Relaxed structures: P213 CoSi(111) on R3m MoS2(0001)

1 cell of CoSi(111) on 4 of MoS2(0001), with [1-10] along [1-210]; the film is strained by +2.7% and +2.7% in the plane and −1.5% along its normal. The learned potential PET-MAD placed the film on the substrate, for up to three pairs of terminations. DFT then relaxed up to 6 Å on each side of the interface, with the rest of the substrate held and the rest of the film rigid, and the same atoms of each slab alone.

The interface (20 Co, 16 Mo, 32 S and 20 Si atoms), relaxed in r2SCAN+rVV10:
88
Lattice="6.3551 0 0 -3.1776 5.5037 0 0 0 50.4" pbc="T T F"
S 1.587 0.926 7.601
S 4.764 0.926 7.601
S -0.002 3.678 7.601
S 3.175 3.678 7.601
Mo -0.002 0.008 9.155
Mo 3.175 0.008 9.155
Mo -1.591 2.76 9.155
Mo 1.586 2.76 9.155
S 1.587 0.927 10.709
S 4.764 0.927 10.709
S -0.002 3.679 10.709
S 3.176 3.679 10.709
S 0 0 13.744
S 3.178 0 13.744
S -1.589 2.752 13.744
S 1.589 2.752 13.744
Mo 0 1.835 15.298
Mo 3.178 1.835 15.298
Mo -1.589 4.586 15.298
Mo 1.589 4.586 15.298
S 0 0 16.854
S 3.178 0 16.854
S -1.589 2.752 16.854
S 1.589 2.752 16.854
S 0 1.835 19.947
S 3.178 1.835 19.947
S -1.589 4.586 19.947
S 1.589 4.586 19.947
Mo 1.589 0.917 21.501
Mo 4.766 0.917 21.501
Mo 0 3.669 21.501
Mo 3.178 3.669 21.501
S 0 1.835 23.056
S 3.178 1.835 23.056
S -1.589 4.586 23.056
S 1.589 4.586 23.056
S 1.564 0.877 26.073
S 4.758 0.948 26.073
S 0.045 3.65 26.073
S 3.181 3.659 26.068
Mo 1.613 2.697 27.628
Mo -1.558 2.781 27.628
Mo 0.004 5.494 27.6
Mo 3.133 5.497 27.628
S 3.181 3.659 29.13
S 1.572 0.782 29.21
S 4.672 0.987 29.209
S 0.122 3.704 29.209
Co 1.605 0.163 31.329
Co 4.122 1.267 31.33
Co 0.643 4.04 31.33
Si 2.131 2.373 31.903
Si -1.534 3.389 31.903
Si 2.596 5.211 31.903
Co 0.005 1.823 32.684
Si 0.004 5.492 32.919
Co 3.886 2.204 33.694
Co 1.572 3.774 33.694
Co -2.265 4.994 33.694
Si 5.351 0.548 34.424
Si 1.613 1.586 34.424
Si -0.594 3.335 34.424
Co 0.006 5.492 35.161
Si 3.183 3.657 35.343
Co 0.682 0.357 36.173
Co 4.754 1.97 36.173
Co 0.936 3.141 36.173
Si 2.578 1.495 36.916
Si -0.996 4.215 36.917
Si 1.612 5.262 36.917
Co 3.183 3.657 37.611
Si 0.005 1.823 37.839
Co 1.579 0.126 38.639
Co 4.104 1.307 38.638
Co 0.686 4.034 38.639
Si 2.181 2.379 39.382
Si -1.563 3.429 39.383
Si 2.576 5.168 39.383
Co 0.007 1.823 40.112
Si 0.006 5.493 40.277
Co 3.915 2.281 41.142
Co 1.624 3.716 41.139
Co -2.344 4.982 41.141
Si 5.285 0.515 41.881
Si 1.681 1.546 41.877
Si -0.59 3.413 41.877
Co 0.007 5.492 42.398
Si 3.178 3.663 42.849

The strained slab of P213 CoSi(111) alone (20 Co and 20 Si atoms), relaxed in r2SCAN+rVV10:
40
Lattice="6.3551 0 0 -3.1776 5.5037 0 0 0 25.6" pbc="T T F"
Co 1.683 0.07 7.064
Co 4.01 1.244 7.064
Co 0.686 4.146 7.064
Si 2.117 2.395 7.466
Si -1.545 3.36 7.467
Si 2.628 5.211 7.466
Co 0.008 1.821 8.282
Si 0.008 5.489 8.649
Co 3.911 2.237 9.371
Co 1.594 3.735 9.37
Co -2.305 4.993 9.37
Si 5.351 0.559 10.083
Si 1.606 1.576 10.083
Si -0.58 3.327 10.083
Co 0.008 5.489 10.85
Si 3.186 3.655 11.016
Co 0.684 0.36 11.847
Co 4.76 1.965 11.847
Co 0.934 3.137 11.846
Si 2.58 1.493 12.591
Si -0.994 4.213 12.592
Si 1.614 5.26 12.591
Co 3.186 3.655 13.286
Si 0.008 1.821 13.513
Co 1.581 0.124 14.313
Co 4.106 1.305 14.312
Co 0.689 4.032 14.313
Si 2.183 2.377 15.056
Si -1.561 3.427 15.057
Si 2.578 5.165 15.057
Co 0.009 1.821 15.787
Si 0.008 5.491 15.951
Co 3.917 2.279 16.817
Co 1.627 3.714 16.814
Co -2.341 4.98 16.815
Si 5.287 0.513 17.555
Si 1.684 1.544 17.551
Si -0.588 3.411 17.552
Co 0.009 5.49 18.072
Si 3.18 3.661 18.523

The interface (20 Co, 16 Mo, 32 S and 20 Si atoms), relaxed in r2SCAN+rVV10:
88
Lattice="6.3551 0 0 -3.1776 5.5037 0 0 0 50.4" pbc="T T F"
S 1.587 0.926 7.672
S 4.764 0.926 7.672
S -0.002 3.678 7.672
S 3.175 3.678 7.672
Mo -0.002 0.008 9.227
Mo 3.175 0.008 9.227
Mo -1.591 2.76 9.227
Mo 1.586 2.76 9.227
S 1.587 0.927 10.781
S 4.764 0.927 10.781
S -0.002 3.679 10.781
S 3.176 3.679 10.781
S 0 0 13.816
S 3.178 0 13.816
S -1.589 2.752 13.816
S 1.589 2.752 13.816
Mo 0 1.835 15.37
Mo 3.178 1.835 15.37
Mo -1.589 4.586 15.37
Mo 1.589 4.586 15.37
S 0 0 16.925
S 3.178 0 16.925
S -1.589 2.752 16.925
S 1.589 2.752 16.925
S 0 1.835 20.018
S 3.178 1.835 20.018
S -1.589 4.586 20.018
S 1.589 4.586 20.018
Mo 1.589 0.917 21.573
Mo 4.766 0.917 21.573
Mo 0 3.669 21.573
Mo 3.178 3.669 21.573
S 0 1.835 23.128
S 3.178 1.835 23.128
S -1.589 4.586 23.128
S 1.589 4.586 23.128
S 1.539 0.923 26.177
S 4.764 0.91 26.212
S 3.19 3.611 26.177
S 0.035 3.697 26.173
Mo -1.539 2.828 27.735
Mo 3.222 5.412 27.735
Mo -0.096 5.493 27.735
Mo 1.587 2.745 27.76
S 4.764 0.91 29.068
S 1.442 0.956 29.4
S 3.208 3.512 29.399
S 0.114 3.765 29.404
Si 4.766 0.907 31.169
Co 0.748 1.328 31.552
Co 3.234 2.722 31.552
Co 0.784 4.18 31.554
Si 2.624 0.36 32.332
Si -0.992 3.038 32.331
Si 3.135 4.831 32.332
Si 1.589 2.743 33.199
Co 4.767 0.908 33.312
Co 0.922 0.537 34.076
Co 3.834 3.268 34.077
Co 0.012 4.426 34.077
Si 3.118 1.133 34.869
Si -0.57 2.224 34.869
Si 2.22 4.872 34.869
Co 1.589 2.743 35.497
Si -1.589 4.578 35.744
Co 0.021 0.782 36.579
Co 4.07 2.366 36.579
Co 0.676 5.082 36.579
Si 2.194 1.237 37.325
Si -0.019 2.972 37.324
Si 2.591 4.019 37.325
Co -1.588 4.578 38.002
Si 4.766 0.908 38.25
Co 0.664 1.428 39.034
Co 3.189 2.599 39.034
Co 0.913 4.2 39.033
Si 2.578 0.344 39.813
Si -0.986 3.088 39.813
Si 3.172 4.801 39.813
Co 4.768 0.908 40.5
Si 1.587 2.744 40.692
Co 0.855 0.505 41.5
Co 3.892 3.229 41.499
Co 0.016 4.5 41.501
Si 3.049 1.148 42.268
Si -0.527 2.276 42.266
Si 2.241 4.811 42.27
Co 1.588 2.745 42.819

The strained slab of P213 CoSi(111) alone (20 Co and 20 Si atoms), relaxed in r2SCAN+rVV10:
40
Lattice="6.3551 0 0 -3.1776 5.5037 0 0 0 25.6" pbc="T T F"
Si 4.764 0.903 6.812
Co 0.642 1.44 7.654
Co 3.181 2.57 7.656
Co 0.932 4.204 7.657
Si 2.604 0.337 8.155
Si -1.003 3.056 8.154
Si 3.156 4.821 8.155
Co 4.762 0.903 9.078
Si 1.586 2.737 9.237
Co 0.881 0.509 10.018
Co 3.869 3.242 10.018
Co 0.008 4.463 10.018
Si 3.141 1.136 10.762
Si -0.58 2.191 10.762
Si 2.196 4.886 10.762
Co 1.585 2.737 11.464
Si -1.592 4.572 11.668
Co 0.018 0.776 12.506
Co 4.067 2.36 12.506
Co 0.672 5.076 12.507
Si 2.191 1.232 13.253
Si -0.023 2.967 13.251
Si 2.588 4.014 13.252
Co -1.591 4.573 13.929
Si 4.763 0.903 14.177
Co 0.66 1.423 14.961
Co 3.186 2.593 14.961
Co 0.909 4.195 14.961
Si 2.575 0.338 15.74
Si -0.989 3.082 15.741
Si 3.169 4.796 15.74
Co 4.765 0.903 16.427
Si 1.584 2.739 16.619
Co 0.852 0.5 17.427
Co 3.888 3.223 17.427
Co 0.012 4.495 17.428
Si 3.046 1.142 18.195
Si -0.53 2.271 18.193
Si 2.237 4.806 18.198
Co 1.585 2.739 18.747
